Relaxed structures from a DFT study of these cases:
- an O vacancy with added 2 H near the interface of amorphous Al2O3 on amorphous InGa3Zn2O8
- an O vacancy near the interface of amorphous Al2O3 on amorphous InGa3Zn2O8

They can include metastable forms and reference structures, such as a clean host or a free molecule. Learned potentials proposed many of the starting structures, and made any amorphous part.

A periodic cell (Al52Ga30H2In10O157Zn20, charge +4), relaxed in HSE06:
271
Lattice="11 0 0 0 11 0 0 0 25.3497" pbc="T T T"
O 5.399 7.101 0.01
Ga 8.263 4.011 0.227
O 7.85 9.418 0.156
O 0.176 9.892 0.32
In 2.411 3.886 0.416
Zn 3.536 0.666 0.711
Zn 7.51 0.367 0.769
Ga 5.418 5.241 0.884
Ga 9.503 9.126 0.966
O 3.573 5.465 1.082
O 8.808 5.576 1.083
Ga 3.176 7.29 1.09
O 5.792 3.245 1.184
In 10.847 6.176 1.177
O 1.349 7.72 1.228
O 2.916 2.297 1.649
O 8.911 2.925 1.569
Zn 10.841 2.861 1.707
O 3.196 10.089 1.74
O 0.257 0.984 1.777
Zn 1.339 9.804 1.95
O 8.893 10.59 2.125
O 6.191 0.392 2.203
O 0.712 4.492 2.237
O 9.769 7.816 2.291
Ga 5.973 2.142 2.614
O 5.886 5.659 2.66
Zn 8.155 6.461 2.728
O 3.869 7.792 2.729
O 7.086 8.09 2.817
Ga 10.167 0.395 3.212
Zn 8.622 3.708 3.282
Ga 2.78 2.038 3.447
Ga 5.537 7.395 3.425
Ga 3.778 9.876 3.455
In 7.207 10.042 3.469
O 0.274 9.859 3.612
O 4.584 2.607 3.82
O 7.213 2.502 3.914
Zn 4.741 4.664 3.865
O 0.845 6.736 3.853
Ga 10.614 8.084 3.934
Ga 1.19 4.827 4.013
O 2.826 0.366 4.119
O 9.909 1.93 4.253
O 8.579 5.315 4.251
Zn 2.687 7.137 4.323
O 5.361 9.618 4.337
O 1.675 2.973 4.515
O 3.022 5.231 4.564
O 8.615 10.73 4.867
O 2.902 8.91 4.999
Zn 1.551 10.348 5.112
Ga 8.215 1.566 5.196
O 5.123 7.179 5.213
Ga 5.416 2.496 5.525
O 5.848 4.304 5.561
O 9.902 8.047 5.593
O 0.419 4.718 5.745
Zn 10.601 2.943 5.877
O 6.54 1.124 6.003
Ga 4.536 8.809 5.996
In 7.747 5.026 6.171
O 8.639 2.901 6.49
In 2.341 3.875 6.455
Zn 4.742 5.8 6.484
Zn 10.675 6.368 6.519
O 3.991 2.482 6.696
In 9.064 9.624 6.666
O 0.518 10.341 6.679
O 4.473 10.43 6.955
O 7.05 9.197 7.189
Ga 6.241 10.835 7.336
O 0.904 2.479 7.4
O 9.123 5.772 7.439
O 1.203 7.144 7.428
Zn 1.506 0.623 7.731
O 3.412 5.135 7.66
O 6.272 5.94 7.702
O 4.181 8.037 7.796
Ga 0.788 8.827 7.786
O 8.835 0.305 8.021
Ga 4.414 1.976 8.4
In 8.037 2.229 8.492
O 10.051 8.984 8.524
O 6.103 1.212 8.631
Zn 2.752 6.713 8.608
Ga 3.833 9.8 8.655
In 6.154 7.833 8.76
O 3.133 0.791 8.873
O 2.009 9.576 8.884
Ga 5.589 4.831 9.098
Ga 0.388 2.728 9.188
Zn 8.855 5.103 9.195
O 7.208 3.985 9.265
O 9.68 3.221 9.5
O 4.498 3.348 9.614
O 5.466 9.732 9.577
O 0.249 0.877 9.69
Ga 9.612 10.893 9.7
O 1.621 3.939 9.827
Ga 9.452 7.939 9.918
O 4.934 6.307 10.006
O 7.727 7.397 10.029
Zn 1.922 0.1 10.351
O 10.016 6.26 10.372
Zn 6.311 0.251 10.501
O 8.248 0.992 10.528
O 2.047 6.939 10.539
Ga 3.098 3.365 10.809
O 9.773 9.478 11.014
In 0.726 5.415 11.105
O 2.967 9.834 11.311
O 2.496 1.776 11.576
In 9.179 2.565 11.613
Zn 7.898 6.286 11.721
Ga 4.524 6.33 11.779
Ga 2.196 8.288 11.79
O 10.997 3.537 11.952
O 3.595 4.668 12.035
O 5.39 0.969 12.062
O 8.314 4.451 12.209
Zn 3.721 0.147 12.5
O 6.143 6.789 12.541
Ga 9.883 9.064 12.824
O 10.368 1.14 12.902
Ga 1.164 1.537 12.879
O 3.524 7.491 12.879
O 0.675 8.321 12.965
O 8.569 7.759 13.072
O 0.703 5.624 13.248
Ga 6.249 1.802 13.405
O 2.054 0.061 13.585
Al 0.091 4.048 13.635
Ga 6.804 8.203 13.572
O 8.094 2.109 13.657
O 6.034 3.623 13.652
Zn 4.146 4.086 13.746
Al 7.878 3.999 13.832
O 6.66 9.982 13.833
O 1.308 2.875 14.115
Al 0.787 7.041 14.212
O 9.785 10.014 14.415
Ga 9.528 0.955 14.603
O 9.655 4.063 14.675
Al 3.76 7.501 14.655
O 7.587 5.396 15.034
O 4.194 5.718 14.966
O 5.588 1.285 15.107
O 5.827 7.562 15.125
O 3.442 9.232 15.161
Al 2.083 10.448 15.211
O 2.152 6.84 15.265
O 10.427 7.271 15.284
Al 6.587 10.788 15.361
O 3.344 3.433 15.51
Al 5.822 5.78 15.598
Al 8.902 6.513 15.726
Al 10.04 8.964 15.833
O 8.172 0.417 15.922
Al 1.618 2.544 15.862
Al 2.637 5.192 15.923
O 10.675 1.911 16.024
O 2.398 0.948 16.077
Al 4.849 2.629 16.096
O 0.987 4.334 16.224
O 8.367 8.156 16.209
O 0.739 9.627 16.152
Al 10.079 3.61 16.414
O 5.848 4.05 16.36
O 5.899 9.752 16.595
Al 7.471 4.52 16.835
Al 4.215 9.329 16.755
Al 6.613 8.059 16.89
O 8.275 2.975 17.01
O 9.148 5.295 17.077
O 6.674 6.195 17.18
O 4.438 7.706 17.317
Al 8.145 1.271 17.469
O 4.495 1.931 17.624
O 2.862 5.394 17.681
O 3.08 10.195 17.687
O 1.772 2.558 17.82
Al 2.875 1.031 17.923
Al 1.318 9.594 17.878
O 10.547 3.534 18.221
O 6.724 0.638 18.329
Al 1.429 4.37 18.259
Al 0.133 1.812 18.425
Al 3.235 7.001 18.361
O 10.492 9.04 18.425
O 9.534 0.84 18.488
O 1.761 7.979 18.469
O 1.077 0.227 18.618
O 7.026 8.516 18.578
O 0.385 5.792 18.735
H 6.314 5.916 18.67
Al 9.769 5.162 18.835
Al 5.343 1.608 19.151
Al 0.127 7.478 19.221
Al 6.514 10.105 19.364
Al 9.645 10.297 19.386
O 9.274 6.819 19.488
O 6.565 5.875 19.649
O 3.62 1.037 19.653
Al 7.646 7.376 19.769
O 3.891 6.708 20.018
O 6.306 2.899 20.072
H 9.318 3.289 20.091
O 2.036 4.271 20.068
O 4.986 9.313 20.064
O 0.533 1.969 20.21
O 8.104 10.112 20.233
O 9.162 4.22 20.295
Al 1.069 0.266 20.504
O 5.847 0.5 20.597
O 2.294 9.964 20.648
Al 6.184 4.515 20.745
Al 3.991 10.653 20.721
O 10.584 10.337 20.836
Al 3.143 5.391 20.928
O 0.749 7.42 20.93
Al 4.963 7.8 21.106
Al 1.345 3.105 21.217
O 6.913 8.07 21.268
O 4.533 4.404 21.399
Al 6.728 1.766 21.504
Al 1.921 8.578 21.691
Al 7.772 9.545 21.879
O 8.368 2.319 22.036
Al 0.522 5.925 21.953
O 7.286 4.891 22.082
O 0.142 4 22.226
Al 8.984 4.227 22.17
O 3.596 8.35 22.159
O 1.027 0.527 22.298
O 2.625 2.531 22.335
O 2.197 5.754 22.32
O 3.988 0.102 22.506
O 9.842 6.086 22.478
Al 4.164 3.287 22.714
O 5.221 6.658 22.679
O 9.234 9.076 22.707
Al 10.695 10.286 22.657
O 7.176 0.065 22.785
O 5.684 2.376 22.826
Al 2.491 0.872 23.102
O 0.92 8.998 23.123
Al 6.606 5.858 23.408
Al 8.486 1.326 23.508
Al 9.343 7.464 23.467
Al 5.435 10.916 23.535
Al 4.308 7.823 23.737
O 9.981 0.481 23.92
O 5.557 9.184 23.903
Al 0.004 3.885 24.049
O 9.25 3.897 23.968
O 7.683 7.144 23.957
O 4.084 3.481 24.442
O 2.086 0.506 24.732
O 6.571 4.641 24.747
O 2.876 7.996 24.727
Al 5.733 2.601 24.797
O 7.527 1.909 24.856
O 0.87 5.131 24.893
O 10.356 7.652 24.886
Al 6.693 8.26 24.946
Al 1.058 8.437 24.851
O 5.133 0.877 24.953
O 0.511 2.557 25.043
Al 0.386 0.739 25.285

A periodic cell (Al52Ga30H2In10O157Zn20, charge +4), relaxed in HSE06:
271
Lattice="11 0 0 0 11 0 0 0 25.3497" pbc="T T T"
O 5.394 7.104 0.028
Ga 8.263 4.012 0.223
O 7.849 9.408 0.157
O 0.18 9.886 0.315
In 2.42 3.882 0.401
Zn 3.534 0.662 0.705
Zn 7.502 0.357 0.762
Ga 5.421 5.239 0.88
Ga 9.505 9.122 0.958
O 3.576 5.458 1.085
O 8.811 5.575 1.081
Ga 3.196 7.287 1.075
O 5.791 3.239 1.179
In 10.851 6.175 1.172
O 1.36 7.716 1.221
O 2.914 2.296 1.644
O 8.909 2.925 1.565
Zn 10.841 2.865 1.689
O 3.197 10.089 1.741
O 0.256 0.988 1.765
Zn 1.344 9.771 1.943
O 8.894 10.585 2.123
O 6.192 0.388 2.204
O 0.702 4.494 2.24
O 9.774 7.815 2.287
Ga 5.974 2.14 2.609
O 5.889 5.652 2.66
Zn 8.16 6.46 2.722
O 3.874 7.79 2.724
O 7.091 8.085 2.83
Ga 10.175 0.398 3.195
Zn 8.62 3.709 3.274
Ga 2.776 2.039 3.441
Ga 5.539 7.386 3.421
Ga 3.782 9.884 3.454
In 7.21 10.039 3.468
O 0.277 9.859 3.605
O 4.583 2.607 3.815
O 7.212 2.503 3.914
Zn 4.734 4.66 3.855
O 0.845 6.741 3.858
Ga 10.612 8.087 3.933
Ga 1.186 4.831 4.011
O 2.827 0.37 4.122
O 8.584 5.313 4.248
O 9.909 1.92 4.251
Zn 2.69 7.14 4.308
O 5.361 9.629 4.342
O 1.674 2.975 4.513
O 3.021 5.232 4.564
O 8.605 10.727 4.875
O 2.903 8.911 4.995
Zn 1.549 10.345 5.104
Ga 8.216 1.565 5.192
O 5.125 7.182 5.211
Ga 5.416 2.499 5.519
O 5.846 4.307 5.558
O 9.904 8.053 5.594
O 0.419 4.72 5.744
Zn 10.607 2.941 5.863
O 6.541 1.134 6.01
Ga 4.537 8.813 5.991
In 7.747 5.025 6.163
In 2.343 3.881 6.448
O 8.642 2.904 6.486
Zn 4.743 5.802 6.479
Zn 10.674 6.37 6.514
O 3.989 2.484 6.691
In 9.06 9.626 6.667
O 0.525 10.344 6.68
O 4.472 10.432 6.957
O 7.047 9.199 7.196
Ga 6.241 10.839 7.333
O 0.904 2.483 7.396
O 9.117 5.78 7.434
O 1.192 7.147 7.438
Zn 1.517 0.633 7.714
O 3.414 5.138 7.66
O 6.27 5.942 7.703
O 4.181 8.039 7.794
Ga 0.786 8.834 7.789
O 8.828 0.307 8.023
Ga 4.412 1.977 8.394
In 8.033 2.232 8.484
O 10.049 8.996 8.532
O 6.099 1.213 8.634
Zn 2.749 6.718 8.601
Ga 3.833 9.8 8.655
In 6.152 7.836 8.758
O 3.128 0.794 8.868
O 2.011 9.568 8.893
Ga 5.585 4.834 9.095
Ga 0.383 2.726 9.181
Zn 8.852 5.103 9.186
O 7.205 3.986 9.269
O 9.676 3.224 9.498
O 4.494 3.35 9.61
O 5.46 9.732 9.586
O 0.242 0.88 9.695
Ga 9.607 10.894 9.701
O 1.612 3.939 9.827
Ga 9.449 7.946 9.921
O 4.941 6.309 10.013
O 7.721 7.411 10.037
Zn 1.916 0.098 10.342
O 10.008 6.263 10.37
Zn 6.308 0.256 10.501
O 8.243 0.996 10.53
O 2.049 6.939 10.537
Ga 3.093 3.367 10.801
O 9.763 9.48 11.025
In 0.72 5.419 11.096
O 2.967 9.843 11.313
O 2.49 1.781 11.572
In 9.17 2.572 11.609
Zn 7.89 6.292 11.712
Ga 4.523 6.332 11.782
Ga 2.198 8.294 11.78
O 10.982 3.545 11.958
O 3.594 4.667 12.03
O 5.39 0.991 12.063
O 8.3 4.462 12.213
Zn 3.717 0.165 12.493
O 6.139 6.781 12.561
Ga 9.881 9.064 12.833
O 10.359 1.137 12.901
Ga 1.155 1.542 12.873
O 3.519 7.493 12.88
O 0.677 8.328 12.958
O 8.577 7.744 13.089
O 0.714 5.631 13.239
Ga 6.244 1.833 13.4
O 2.052 0.072 13.583
Al 0.093 4.062 13.637
Ga 6.813 8.197 13.578
O 8.09 2.132 13.663
O 6.024 3.651 13.68
Zn 4.119 4.085 13.742
Al 7.872 4.012 13.836
O 6.655 9.976 13.826
O 1.31 2.884 14.106
Al 0.795 7.05 14.198
O 9.788 10.003 14.432
Ga 9.533 0.945 14.605
O 9.652 4.123 14.683
Al 3.74 7.508 14.657
O 4.183 5.729 14.958
O 5.584 1.304 15.1
O 7.567 5.395 15.08
O 5.867 7.552 15.152
O 3.452 9.239 15.152
Al 2.093 10.457 15.207
O 2.145 6.847 15.267
O 10.452 7.27 15.29
Al 6.576 10.805 15.341
O 3.34 3.444 15.509
Al 5.801 5.77 15.584
Al 8.943 6.486 15.701
O 8.165 0.409 15.911
Al 1.614 2.545 15.855
Al 2.62 5.199 15.925
Al 10.062 8.958 15.861
O 10.671 1.916 15.989
O 2.406 0.957 16.072
Al 4.839 2.637 16.101
O 0.757 9.631 16.142
O 0.974 4.333 16.213
O 8.383 8.121 16.203
Al 10.086 3.607 16.412
O 5.833 4.068 16.39
O 5.893 9.767 16.576
Al 7.48 4.479 16.825
Al 4.213 9.324 16.755
Al 6.654 8.121 16.861
O 8.281 2.949 16.98
O 9.12 5.291 17.089
O 6.638 6.205 17.218
O 4.411 7.694 17.296
Al 8.142 1.253 17.464
O 4.493 1.934 17.625
O 2.848 5.393 17.678
O 3.08 10.198 17.678
O 1.764 2.56 17.815
Al 2.876 1.033 17.924
Al 1.322 9.597 17.87
O 10.537 3.528 18.216
H 6.339 6.057 18.206
O 6.721 0.633 18.323
Al 1.421 4.37 18.268
Al 0.133 1.812 18.438
Al 3.218 7.002 18.362
O 10.474 9.043 18.376
O 9.539 0.835 18.474
O 1.743 7.981 18.458
O 1.08 0.228 18.611
O 7.04 8.522 18.561
O 0.37 5.79 18.719
Al 9.753 5.167 18.846
Al 5.343 1.61 19.156
Al 0.106 7.478 19.209
Al 6.519 10.102 19.371
Al 9.641 10.288 19.375
O 9.266 6.827 19.481
O 6.545 5.893 19.626
O 3.619 1.033 19.65
Al 7.601 7.322 19.761
O 3.856 6.718 20.016
O 4.984 9.31 20.038
O 6.303 2.906 20.065
H 9.341 3.284 20.1
O 2.025 4.272 20.069
O 0.533 1.962 20.213
O 8.108 10.132 20.232
O 9.176 4.213 20.303
Al 1.076 0.256 20.498
O 5.85 0.502 20.598
O 2.297 9.954 20.634
Al 6.191 4.564 20.69
Al 3.993 10.643 20.716
O 10.595 10.316 20.816
Al 3.143 5.388 20.929
O 0.74 7.416 20.913
Al 4.974 7.785 21.082
Al 1.346 3.1 21.221
O 6.903 8.088 21.258
O 4.537 4.404 21.386
Al 6.727 1.789 21.492
Al 1.928 8.561 21.676
Al 0.516 5.923 21.942
Al 7.777 9.543 21.87
O 8.372 2.309 22.035
O 7.278 4.863 22.083
O 3.609 8.353 22.141
O 0.149 3.997 22.227
Al 8.971 4.217 22.173
O 1.031 0.516 22.289
O 2.632 2.526 22.329
O 2.192 5.766 22.315
O 3.989 0.094 22.5
O 9.84 6.08 22.475
Al 10.699 10.272 22.645
Al 4.176 3.287 22.7
O 5.221 6.653 22.679
O 9.239 9.068 22.698
O 7.182 0.048 22.791
O 5.683 2.359 22.828
Al 2.495 0.867 23.094
O 0.926 8.985 23.11
Al 6.608 5.845 23.392
Al 8.481 1.303 23.5
Al 9.34 7.457 23.462
Al 5.439 10.914 23.528
Al 4.308 7.827 23.718
O 9.985 0.469 23.91
O 5.552 9.182 23.908
Al 0.005 3.885 24.045
O 9.251 3.901 23.968
O 7.678 7.137 23.951
O 4.089 3.48 24.43
O 2.087 0.502 24.724
O 6.573 4.642 24.747
O 2.878 7.992 24.713
Al 5.734 2.593 24.792
Al 1.062 8.43 24.839
O 7.529 1.899 24.852
O 0.874 5.127 24.895
O 10.357 7.648 24.88
Al 6.689 8.254 24.941
O 5.133 0.87 24.952
O 0.512 2.553 25.033
Al 0.387 0.734 25.276

A periodic cell (Al52Ga30H2In10O157Zn20, charge +3, net moment 1 μB), relaxed in HSE06:
271
Lattice="11 0 0 0 11 0 0 0 25.3497" pbc="T T T"
O 7.855 9.355 0.223
Ga 8.328 4.031 0.333
O 0.266 9.881 0.301
In 2.483 3.872 0.505
O 5.511 7.097 0.572
Zn 7.545 0.294 0.668
Zn 3.592 0.662 0.723
Ga 5.488 5.19 1.008
Ga 3.406 7.295 1.027
Ga 9.569 9.082 0.959
O 8.964 5.55 1.15
O 5.796 3.181 1.21
O 3.64 5.425 1.2
O 1.5 7.721 1.221
In 0.004 6.193 1.312
O 8.968 2.881 1.598
O 2.975 2.262 1.705
Zn 10.907 2.85 1.732
O 3.285 10.068 1.732
O 0.333 0.979 1.78
Zn 1.434 9.692 1.925
O 8.972 10.553 2.126
O 6.265 0.344 2.152
O 0.79 4.444 2.324
O 9.861 7.805 2.345
Ga 6.032 2.074 2.626
O 5.989 5.523 2.799
Zn 8.295 6.433 2.802
O 3.943 7.789 2.766
O 7.2 8.024 2.955
Ga 10.258 0.359 3.185
Zn 8.692 3.636 3.337
Ga 5.615 7.292 3.38
Ga 3.859 9.845 3.448
In 7.277 10.014 3.446
Ga 2.836 1.998 3.493
O 0.369 9.834 3.61
O 0.927 6.702 3.835
O 7.276 2.421 3.93
O 4.655 2.536 3.866
Zn 4.78 4.572 3.929
Ga 10.713 8.076 3.972
O 2.886 0.325 4.128
Ga 1.278 4.798 4.083
O 9.988 1.877 4.261
O 8.687 5.245 4.299
Zn 2.774 7.123 4.296
O 5.431 9.722 4.375
O 1.764 2.947 4.588
O 3.104 5.216 4.67
O 8.661 10.679 4.898
O 2.968 8.889 5.01
Zn 1.623 10.319 5.121
Ga 8.297 1.512 5.215
O 5.197 7.209 5.186
Ga 5.476 2.441 5.573
O 5.909 4.244 5.622
O 10.02 8.015 5.63
O 0.521 4.701 5.812
Zn 10.687 2.92 5.875
Ga 4.62 8.836 5.969
O 6.641 1.134 6.104
In 7.8 4.995 6.202
Zn 4.807 5.839 6.422
O 8.737 2.865 6.486
In 2.432 3.863 6.532
Zn 10.747 6.336 6.584
O 4.036 2.434 6.735
In 9.105 9.573 6.678
O 0.607 10.309 6.698
O 4.531 10.433 6.978
O 7.092 9.167 7.207
O 0.952 2.475 7.434
Ga 6.301 10.805 7.379
O 9.18 5.744 7.461
O 1.322 7.081 7.453
Zn 1.539 0.625 7.724
O 3.622 5.083 7.734
O 6.323 5.985 7.654
O 4.231 8.037 7.767
Ga 0.867 8.772 7.778
O 8.852 0.263 8.051
Ga 4.442 1.916 8.442
O 10.115 8.876 8.447
In 8.029 2.213 8.454
Zn 2.881 6.713 8.642
O 6.123 1.164 8.685
Ga 3.866 9.774 8.655
In 6.183 7.817 8.75
O 3.144 0.735 8.88
Ga 5.474 4.82 8.949
O 2.053 9.493 8.936
O 7.139 3.977 9.111
Ga 0.374 2.729 9.205
Zn 8.798 5.101 9.208
O 9.65 3.207 9.494
O 4.506 3.294 9.646
O 5.484 9.696 9.611
O 0.253 0.878 9.707
Ga 9.599 10.936 9.743
O 1.629 3.947 9.798
O 4.899 6.296 9.948
Ga 9.491 7.904 9.856
O 7.77 7.346 9.979
Zn 1.914 0.05 10.339
O 10.057 6.24 10.339
Zn 6.301 0.235 10.543
O 8.225 0.995 10.551
O 2.143 6.926 10.582
Ga 3.094 3.357 10.802
O 9.79 9.467 10.941
In 0.764 5.426 11.079
O 2.986 9.846 11.349
O 2.464 1.781 11.544
In 9.135 2.6 11.601
Zn 7.85 6.302 11.691
Ga 4.453 6.354 11.72
Ga 2.214 8.303 11.821
O 10.989 3.54 11.916
O 5.343 1.046 12.046
O 3.558 4.678 12.02
O 8.26 4.472 12.165
O 6.086 6.857 12.433
Zn 3.678 0.214 12.505
O 10.314 1.163 12.829
Ga 1.102 1.59 12.817
Ga 9.866 9.068 12.752
O 3.502 7.474 12.922
O 0.658 8.33 12.94
O 8.523 7.806 12.978
O 0.684 5.636 13.209
Ga 6.196 1.924 13.36
O 1.979 0.112 13.542
Ga 6.755 8.242 13.468
O 8.044 2.16 13.622
Al 0.063 4.069 13.598
O 6.004 3.723 13.662
Zn 4.118 4.164 13.746
O 6.591 10.023 13.735
Al 7.852 4.082 13.826
O 1.288 2.905 14.077
Al 0.762 7.044 14.181
O 9.748 10.037 14.316
Ga 9.475 0.975 14.53
O 9.613 4.111 14.607
Al 3.728 7.5 14.711
O 7.541 5.533 14.912
O 4.216 5.741 15.017
O 5.543 1.394 15.071
O 5.839 7.607 15.075
O 3.341 9.257 15.107
O 2.109 6.795 15.246
O 10.387 7.284 15.227
Al 2.005 10.483 15.152
Al 6.509 10.884 15.235
O 3.313 3.455 15.495
Al 5.877 5.809 15.609
Al 8.868 6.49 15.678
Al 9.992 8.992 15.731
O 8.121 0.373 15.841
Al 1.512 2.526 15.833
O 10.599 1.911 15.885
Al 2.595 5.155 15.893
O 2.324 0.96 16.058
Al 4.824 2.707 16.126
O 8.363 8.2 16.115
O 0.653 9.679 16.087
O 0.913 4.294 16.206
Al 9.972 3.584 16.349
O 5.853 4.134 16.44
O 5.773 9.856 16.43
Al 6.626 8.279 16.639
Al 4.122 9.373 16.699
O 8.237 2.897 16.862
O 9.114 5.246 16.988
O 4.286 7.698 17.122
Al 7.436 4.453 17.163
O 6.755 6.349 17.216
Al 8.115 1.219 17.396
O 4.394 1.974 17.631
O 2.754 5.351 17.647
O 2.991 10.214 17.649
O 1.658 2.534 17.834
Al 1.232 9.643 17.8
Al 2.793 1.039 17.917
O 6.651 0.688 18.245
O 10.431 3.464 18.21
Al 1.289 4.365 18.195
Al 3.115 6.99 18.196
O 1.665 7.986 18.237
O 6.877 8.642 18.387
O 10.376 9.024 18.357
O 9.467 0.778 18.462
Al 0.045 1.788 18.541
O 0.186 5.818 18.538
O 0.998 0.203 18.634
Al 9.658 4.99 18.864
Al 7.076 6.984 18.862
Al 0.135 7.502 18.984
Al 5.248 1.633 19.155
H 6.891 3.47 19.261
O 8.778 6.682 19.308
Al 6.483 10.199 19.351
Al 9.539 10.236 19.408
O 3.555 0.943 19.659
O 6.069 3.309 19.783
O 4.913 9.43 19.844
O 3.562 6.821 19.882
O 5.989 6.335 20.031
O 1.84 4.319 20.063
O 8.009 10.031 20.247
O 0.519 1.894 20.276
H 8.862 6.712 20.271
Al 0.999 0.147 20.525
O 5.96 0.751 20.536
O 9.778 4.727 20.627
O 2.126 9.726 20.6
O 0.237 7.448 20.719
Al 3.763 10.47 20.686
Al 2.922 5.508 20.844
Al 4.989 7.843 20.772
Al 5.927 4.794 20.85
O 10.456 10.361 20.864
Al 1.34 3.054 21.235
O 4.277 4.502 21.423
Al 0.121 5.794 21.589
Al 1.796 8.173 21.637
O 6.468 8.306 21.641
Al 6.793 1.518 21.857
Al 7.653 9.495 21.929
O 1.853 6.269 22
O 3.655 8.259 21.964
O 8.379 2.356 22.067
Al 8.928 4.265 22.142
O 7.227 4.902 22.076
O 1.07 0.391 22.303
O 2.674 2.46 22.297
O 0.405 4.009 22.383
O 3.974 10.975 22.447
O 9.759 6.007 22.75
Al 10.667 10.21 22.674
O 5.702 2.529 22.814
Al 4.133 3.332 22.752
O 9.159 9.06 22.777
O 6.955 10.96 22.779
Al 2.527 0.821 23.075
O 0.866 8.841 23.077
O 5.045 6.308 23.211
Al 6.63 5.796 23.52
Al 4.255 7.807 23.546
Al 9.295 7.472 23.606
Al 5.348 10.718 23.578
Al 8.898 1.855 23.712
O 10.081 0.565 23.965
O 9.343 3.668 23.989
Al 0.135 3.973 24.108
O 7.634 7.111 24.102
O 5.401 9.069 24.166
O 4.083 3.458 24.482
O 2.909 7.917 24.648
O 2.16 0.525 24.724
O 7.557 1.891 24.845
Al 5.76 2.577 24.793
Al 1.103 8.37 24.824
O 5.13 0.861 24.881
O 6.697 4.59 24.854
O 0.966 5.177 25.022
O 10.342 7.68 25.004
O 0.591 2.596 25.096
Al 6.63 8.193 25.125
Al 0.477 0.736 25.301
